Relaxed surfaces of ZnTeAs2Cs6 (R-3m)

Miller indices refer to the conventional cell with roughly a = 6.2 Å, c = 43.7 Å. A slab's termination, or an adsorbate's site, needn't be the most stable one. Unless it was free, the lattice is the bulk crystal's, which may come from another functional.

A (0001) slab (2 As, 6 Cs, 1 Te and 1 Zn atoms), relaxed in r2SCAN+rVV10 with the first 3 atoms held:
10
Lattice="6.2079 0 0 -3.104 5.3762 0 0 0 28.4552" pbc="T T F"
Cs 0 0 12.772
As 3.104 1.792 13.924
Cs 0 3.584 15.091
Cs 0 0 8.156
As 3.104 1.792 9.348
Cs 0 3.584 10.576
Zn 3.104 1.792 11.635
Cs 3.104 1.792 17.519
Te 0 3.584 18.915
Cs 0 0 20.196

A (01-12) slab (6 As, 18 Cs, 3 Te and 3 Zn atoms), relaxed in r2SCAN+rVV10:
30
Lattice="6.2079 0 0 0 14.9522 0 0 0 30.8413" pbc="T T F"
Cs 0 12.735 8.139
Cs 3.104 7.946 8.848
Cs 0 2.516 9.251
As 3.104 11.418 9.724
Zn 3.104 13.688 10.104
Te 0 6.199 10.189
As 3.104 0.95 10.672
Cs 0 9.854 11.241
Cs 3.104 4.435 11.618
Cs 0 14.315 12.15
Cs 3.104 11.76 13.431
Cs 0 6.648 14.021
Cs 3.104 1.207 14.453
As 0 10.146 14.942
Te 3.104 4.899 15.421
Zn 0 12.375 15.421
As 0 14.604 15.899
Cs 3.104 8.591 16.389
Cs 0 3.149 16.82
Cs 3.104 12.989 17.41
Cs 0 10.435 18.691
Cs 3.104 5.363 19.223
Cs 0 14.896 19.6
As 3.104 8.848 20.169
Te 0 3.599 20.652
Zn 3.104 11.062 20.737
As 3.104 13.332 21.118
Cs 0 7.281 21.59
Cs 3.104 1.852 21.993
Cs 0 12.015 22.703

A (01-15) slab (6 As, 18 Cs, 3 Te and 3 Zn atoms), relaxed in r2SCAN+rVV10 with the first 15 atoms held:
30
Lattice="6.2079 0 0 3.104 17.0591 0 0 0 30.7439" pbc="T T F"
Cs 6.208 11.433 12.429
Te 3.104 1.47 12.597
Cs 3.104 8.566 12.765
Cs 3.104 16.425 13.404
As 6.208 6.644 13.685
Cs 3.104 4.71 14.597
Zn 6.208 8.587 14.884
Cs 3.104 12.465 15.172
As 6.208 10.53 16.084
Cs 3.104 0.75 16.365
Cs 3.104 8.609 17.004
Te 3.104 15.705 17.172
Cs 6.208 5.742 17.34
Cs 6.208 13.601 17.979
As 3.104 3.821 18.26
Cs 6.208 11.236 8.082
As 3.104 9.472 9.243
Cs 6.208 7.567 9.962
Zn 3.104 11.505 10.303
Cs 6.208 15.303 10.598
As 3.104 13.437 11.531
Cs 6.208 3.473 11.922
Cs 6.208 1.975 19.1
Zn 3.104 5.712 19.542
Cs 6.208 9.607 19.656
As 3.104 7.712 20.659
Cs 3.104 14.707 20.956
Te 6.208 12.738 21.661
Cs 6.208 6.014 21.774
Cs 3.104 10.712 22.604

A (0 1 -1 11) slab (8 As, 24 Cs, 4 Te and 4 Zn atoms), relaxed in r2SCAN+rVV10 with the first 11 atoms held:
40
Lattice="6.2079 0 0 3.104 24.481 0 0 0 29.8917" pbc="T T F"
Zn 6.208 2.835 13.352
Cs 3.104 23.759 14.566
As 6.208 21.633 14.701
Cs 3.104 19.498 14.824
Cs 3.104 10.658 14.908
Te 6.208 12.911 14.946
Cs 3.104 15.165 14.984
Cs 3.104 6.325 15.068
As 6.208 4.189 15.19
Cs 3.104 2.064 15.326
Zn 6.208 22.987 16.54
Cs 6.208 7.738 7.9
Cs 6.208 3.66 8.409
As 3.104 5.734 8.464
Cs 3.104 19.307 8.582
Cs 3.104 23.622 8.71
Te 6.208 21.525 8.769
Zn 3.104 7.253 10.176
As 6.208 1.521 11.481
Cs 3.104 3.678 11.494
Te 3.104 17.196 11.749
Cs 6.208 23.879 11.7
Cs 6.208 15.122 11.775
Cs 6.208 10.514 11.936
Cs 6.208 19.468 11.889
Cs 6.208 6.357 12.075
As 3.104 8.553 12.061
As 3.104 17.285 17.833
Cs 6.208 19.467 17.829
Cs 6.208 6.425 18.041
Cs 6.208 15.322 17.983
Te 3.104 8.566 18.06
Cs 6.208 10.695 18.135
Cs 6.208 1.868 18.318
Cs 3.104 22.108 18.317
As 6.208 24.373 18.355
Zn 3.104 18.605 19.709
As 3.104 20.178 21.376
Cs 6.208 22.363 21.424
Cs 6.208 18.241 22.028

A (01-15) slab (12 As, 36 Cs, 6 Te and 6 Zn atoms), relaxed in r2SCAN+rVV10 with the first 26 atoms held:
60
Lattice="12.4159 0 0 3.104 17.0591 0 0 0 30.1046" pbc="T T F"
Cs 3.104 8.609 12.597
Cs 9.312 8.609 12.597
Te 3.104 15.705 12.765
Te 9.312 15.705 12.765
Cs 6.208 5.742 12.933
Cs 12.416 5.742 12.933
Cs 6.208 13.601 13.572
Cs 12.416 13.601 13.572
As 3.104 3.821 13.853
As 9.312 3.821 13.853
Cs 6.208 1.886 14.765
Cs 12.416 1.886 14.765
Zn 3.104 5.763 15.052
Zn 9.312 5.763 15.052
Cs 6.208 9.641 15.34
Cs 12.416 9.641 15.34
As 3.104 7.706 16.252
As 9.312 7.706 16.252
Cs 3.104 14.985 16.533
Cs 9.312 14.985 16.533
Cs 6.208 5.785 17.172
Cs 12.416 5.785 17.172
Te 6.208 12.881 17.34
Te 12.416 12.881 17.34
Cs 3.104 2.918 17.508
Cs 9.312 2.918 17.508
Cs 9.316 8.06 8.116
Cs 3.103 8.336 8.064
Te 9.306 1.096 8.517
Cs 9.476 16.448 9.053
Cs 15.379 16.514 9.062
As 6.125 6.732 9.433
As 12.503 6.725 9.43
Cs 9.31 4.493 9.988
Cs 3.108 4.77 10.128
Zn 12.45 8.744 10.492
Zn 6.175 8.757 10.483
Cs 3.084 12.335 10.843
Cs 9.327 12.309 10.843
As 12.422 10.632 11.797
As 6.198 10.658 11.773
Cs 9.309 0.734 12.214
Cs 3.107 0.684 12.403
Cs 3.101 10.843 17.701
Cs 9.315 10.793 17.891
As 6.202 0.895 18.307
As 12.425 0.869 18.332
Cs 6.228 16.251 19.262
Cs 12.401 16.277 19.261
Zn 6.174 2.783 19.613
Zn 12.449 2.769 19.622
Cs 3.1 6.756 19.977
Cs 9.313 7.034 20.116
As 6.121 4.802 20.675
As 12.499 4.794 20.671
Cs 6.348 12.072 21.043
Cs 12.252 12.138 21.052
Te 9.317 10.43 21.587
Cs 3.105 3.191 22.041
Cs 9.308 3.467 21.989

A (0001) slab (4 As, 12 Cs, 2 Te and 2 Zn atoms), relaxed in r2SCAN+rVV10 with the first 10 atoms held:
20
Lattice="6.2079 0 0 0 10.7525 0 0 0 30.8963" pbc="T T F"
As 3.104 1.792 13.165
As 0 7.168 13.165
Cs 0 3.584 14.316
Cs 3.104 8.96 14.316
Zn 3.104 1.792 15.448
Zn 0 7.168 15.448
Cs 0 0 16.58
Cs 3.104 5.376 16.58
As 3.104 1.792 17.731
As 0 7.168 17.731
Cs 3.104 0.554 6.731
Te 0 10.27 8.084
Cs 0 7.177 9.632
Cs 0 0.236 11.728
Cs 3.104 5.203 12.127
Cs 3.104 9.134 18.769
Cs 0 3.348 19.169
Cs 0 7.16 21.265
Te 0 4.067 22.812
Cs 3.104 3.03 24.165

A (0001) slab (4 As, 12 Cs, 2 Te and 2 Zn atoms), relaxed in r2SCAN+rVV10 with the first 12 atoms held:
20
Lattice="6.2079 0 0 -3.104 5.3762 0 0 0 42.9715" pbc="T T F"
As 3.104 1.792 13.924
Cs 0 3.584 15.091
Cs 3.104 1.792 17.532
Te 0 3.584 18.899
Cs 0 0 20.265
Cs 0 3.584 22.706
As 0 0 23.874
Cs 3.104 1.792 25.025
Zn 0 0 26.157
Cs 0 3.584 27.289
As 0 0 28.44
Cs 3.104 1.792 29.608
Cs 0 0 8.18
As 3.104 1.792 9.351
Cs 0 3.584 10.593
Zn 3.104 1.792 11.635
Cs 0 0 12.818
Cs 0 0 32.034
Te 3.104 1.792 33.432
Cs 0 3.584 34.722
